Relaxed crystal structures

Mo2CS2 (R-3m), relaxed in r2SCAN+rVV10:
{"group": "R-3m", "cell": {"a": 3.064, "c": 26.963}, "sites": [["C", "3a", 0, 0, 0], ["Mo", "6c", 0, 0, 0.285], ["S", "6c", 0, 0, 0.108]]}

WMoS4 (R3m), relaxed in r2SCAN+rVV10:
{"group": "R3m", "cell": {"a": 3.173, "c": 37.307}, "sites": [["Mo", "3a", 0, 0, 0], ["W", "3a", 0, 0, 0.4999], ["S", "3a", 0, 0, 0.2916], ["S", "3a", 0, 0, 0.375], ["S", "3a", 0, 0, 0.7914], ["S", "3a", 0, 0, 0.8751]]}

MoOS (R3m), relaxed in r2SCAN+rVV10:
{"group": "R3m", "cell": {"a": 2.98, "c": 16.574}, "sites": [["Mo", "3a", 0, 0, 0], ["O", "3a", 0, 0, 0.2636], ["S", "3a", 0, 0, 0.4312]]}
